Relaxed structures from a DFT study of atomic N adsorbed on bare W(110)

They can include metastable forms and reference structures, such as a clean host or a free molecule. Learned potentials proposed many of the starting structures, and made any amorphous part.

A slab (NW64), relaxed in r2SCAN+rVV10 with the first 32 atoms held:
65
Lattice="10.9511 0 0 -3.6504 10.3248 0 0 0 24" pbc="T T F"
W 0.913 1.291 5
W 3.65 1.291 5
W 6.388 1.291 5
W 9.126 1.291 5
W 0 3.872 5
W 2.738 3.872 5
W 5.476 3.872 5
W 8.213 3.872 5
W -0.913 6.453 5
W 1.825 6.453 5
W 4.563 6.453 5
W 7.301 6.453 5
W -1.825 9.034 5
W 0.913 9.034 5
W 3.65 9.034 5
W 6.388 9.034 5
W 0 0 7.235
W 2.738 0 7.235
W 5.476 0 7.235
W 8.213 0 7.235
W -0.913 2.581 7.235
W 1.825 2.581 7.235
W 4.563 2.581 7.235
W 7.301 2.581 7.235
W -1.825 5.162 7.235
W 0.913 5.162 7.235
W 3.65 5.162 7.235
W 6.388 5.162 7.235
W -2.738 7.744 7.235
W 0 7.744 7.235
W 2.738 7.744 7.235
W 5.476 7.744 7.235
W 2.72 3.847 9.449
W 6.406 9.059 9.448
W 0.912 1.291 9.483
W 3.655 1.283 9.482
W 6.388 1.291 9.479
W 9.121 1.298 9.482
W -0.009 3.873 9.482
W 5.465 3.876 9.49
W 8.199 3.882 9.483
W 1.833 6.445 9.489
W -0.913 6.453 9.479
W 4.563 6.453 9.461
W 7.293 6.461 9.49
W -1.816 9.033 9.482
W 0.927 9.024 9.484
W 3.661 9.029 9.49
W 0.004 0.005 11.633
W 8.213 0.01 11.634
W 1.821 2.576 11.633
W 4.563 2.57 11.635
W 7.283 2.607 11.643
W 10.033 2.585 11.642
W 0.902 5.159 11.634
W 9.096 5.17 11.643
W -2.727 7.747 11.635
W 0.03 7.736 11.644
W -0.907 10.321 11.642
W 1.842 10.299 11.644
W 3.629 5.134 11.676
W 6.388 5.162 11.69
W 2.739 7.742 11.691
W 5.495 7.772 11.676
N 4.552 6.46 12.767

A slab (NW64), relaxed in rev-vdW-DF2 with the first 32 atoms held:
65
Lattice="10.9873 0 0 -3.6624 10.3589 0 0 0 24.0792" pbc="T T F"
W 0.916 1.295 5.016
W 3.662 1.295 5.016
W 6.409 1.295 5.016
W 9.156 1.295 5.016
W 0 3.885 5.016
W 2.747 3.885 5.016
W 5.494 3.885 5.016
W 8.24 3.885 5.016
W -0.916 6.474 5.016
W 1.831 6.474 5.016
W 4.578 6.474 5.016
W 7.325 6.474 5.016
W -1.831 9.064 5.016
W 0.916 9.064 5.016
W 3.662 9.064 5.016
W 6.409 9.064 5.016
W 0 0 7.259
W 2.747 0 7.259
W 5.494 0 7.259
W 8.24 0 7.259
W -0.916 2.59 7.259
W 1.831 2.59 7.259
W 4.578 2.59 7.259
W 7.325 2.59 7.259
W -1.831 5.179 7.259
W 0.916 5.179 7.259
W 3.662 5.179 7.259
W 6.409 5.179 7.259
W -2.747 7.77 7.259
W 0 7.77 7.259
W 2.747 7.77 7.259
W 5.494 7.77 7.259
W 0.905 1.297 9.508
W 3.644 1.27 9.474
W 6.398 1.299 9.517
W 9.14 1.305 9.511
W 0 3.885 9.507
W 2.754 3.875 9.516
W 5.493 3.885 9.49
W 8.233 3.894 9.517
W -0.907 6.473 9.508
W 1.846 6.463 9.511
W 4.589 6.47 9.517
W 7.342 6.499 9.474
W -1.831 9.064 9.511
W 0.92 9.056 9.508
W 3.662 9.064 9.507
W 6.404 9.073 9.509
W 8.224 0.024 11.675
W 10.98 0.006 11.674
W 1.822 2.585 11.666
W 4.556 2.559 11.708
W 7.326 2.59 11.718
W 10.043 2.597 11.675
W -1.823 5.185 11.667
W 0.945 5.173 11.675
W 3.662 5.18 11.718
W 6.431 5.211 11.708
W 2.763 7.744 11.675
W -2.743 7.776 11.665
W 0.007 7.764 11.674
W 5.495 7.779 11.667
W 1.829 10.348 11.666
W -0.921 10.352 11.665
N 5.494 3.884 12.805

A slab (NW64), relaxed in vdW-DF2 with the first 32 atoms held:
65
Lattice="11.2424 0 0 -3.7475 10.5994 0 0 0 24.6384" pbc="T T F"
W 0.937 1.325 5.133
W 3.747 1.325 5.133
W 6.558 1.325 5.133
W 9.369 1.325 5.133
W 0 3.975 5.133
W 2.811 3.975 5.133
W 5.622 3.975 5.133
W 8.431 3.975 5.133
W -0.937 6.625 5.133
W 1.873 6.625 5.133
W 4.684 6.625 5.133
W 7.495 6.625 5.133
W -1.874 9.274 5.133
W 0.937 9.274 5.133
W 3.747 9.274 5.133
W 6.558 9.274 5.133
W 0 0 7.427
W 2.811 0 7.427
W 5.622 0 7.427
W 8.431 0 7.427
W -0.937 2.65 7.427
W 1.873 2.65 7.427
W 4.684 2.65 7.427
W 7.495 2.65 7.427
W -1.874 5.299 7.427
W 0.937 5.299 7.427
W 3.747 5.299 7.427
W 6.558 5.299 7.427
W -2.811 7.95 7.427
W 0 7.95 7.427
W 2.811 7.95 7.427
W 5.622 7.95 7.427
W 0.928 1.327 9.734
W 3.729 1.301 9.699
W 6.546 1.329 9.743
W 9.355 1.334 9.733
W 0 3.975 9.73
W 2.818 3.965 9.742
W 5.621 3.975 9.718
W 8.424 3.985 9.743
W -0.929 6.623 9.734
W 1.886 6.615 9.733
W 4.696 6.62 9.743
W 7.512 6.649 9.699
W -1.874 9.274 9.736
W 0.941 9.268 9.734
W 3.747 9.274 9.73
W 6.553 9.282 9.735
W 5.616 0 11.942
W 11.238 0.004 11.95
W 1.875 2.646 11.942
W -1.876 5.305 11.943
W 0.005 7.946 11.95
W 5.625 7.949 11.943
W -2.808 7.954 11.942
W -0.94 10.595 11.942
W 8.417 0.022 11.952
W 4.67 2.63 12.002
W 7.533 2.624 11.99
W 10.28 2.656 11.952
W 0.963 5.294 11.952
W 3.71 5.326 11.99
W 6.572 5.32 12.002
W 2.825 7.927 11.952
N 5.622 3.974 13.105

A slab (NW64), relaxed in RPBE with the first 32 atoms held:
65
Lattice="11.0749 0 0 -3.6916 10.4415 0 0 0 24.2712" pbc="T T F"
W 0.923 1.306 5.057
W 3.691 1.306 5.057
W 6.46 1.306 5.057
W 9.229 1.306 5.057
W 0 3.916 5.057
W 2.769 3.916 5.057
W 5.538 3.916 5.057
W 8.306 3.916 5.057
W -0.923 6.526 5.057
W 1.846 6.526 5.057
W 4.615 6.526 5.057
W 7.383 6.526 5.057
W -1.846 9.136 5.057
W 0.923 9.136 5.057
W 3.691 9.136 5.057
W 6.46 9.136 5.057
W 0 0 7.317
W 2.769 0 7.317
W 5.538 0 7.317
W 8.306 0 7.317
W -0.923 2.61 7.317
W 1.846 2.61 7.317
W 4.615 2.61 7.317
W 7.384 2.61 7.317
W -1.846 5.22 7.317
W 0.923 5.22 7.317
W 3.691 5.22 7.317
W 6.46 5.22 7.317
W -2.769 7.831 7.317
W 0 7.831 7.317
W 2.769 7.831 7.317
W 5.538 7.831 7.317
W 0.913 1.307 9.588
W 3.673 1.281 9.554
W 6.449 1.31 9.596
W 9.214 1.315 9.59
W 0 3.916 9.585
W 2.776 3.906 9.595
W 5.537 3.916 9.57
W 8.299 3.925 9.596
W -0.914 6.524 9.588
W 1.86 6.515 9.59
W 4.626 6.522 9.596
W 7.4 6.55 9.554
W -1.846 9.136 9.59
W 0.927 9.129 9.588
W 3.691 9.136 9.585
W 6.455 9.144 9.589
W 8.29 0.024 11.768
W 11.07 0.004 11.766
W 1.839 2.608 11.76
W 4.599 2.589 11.808
W 7.392 2.605 11.811
W 10.124 2.618 11.768
W -1.84 5.225 11.761
W 0.951 5.214 11.768
W 3.684 5.226 11.811
W 6.475 5.242 11.808
W -2.766 7.835 11.757
W 0.005 7.827 11.766
W 2.785 7.807 11.768
W 5.538 7.838 11.761
W -0.926 10.437 11.757
W 1.845 10.434 11.76
N 5.538 3.915 12.92
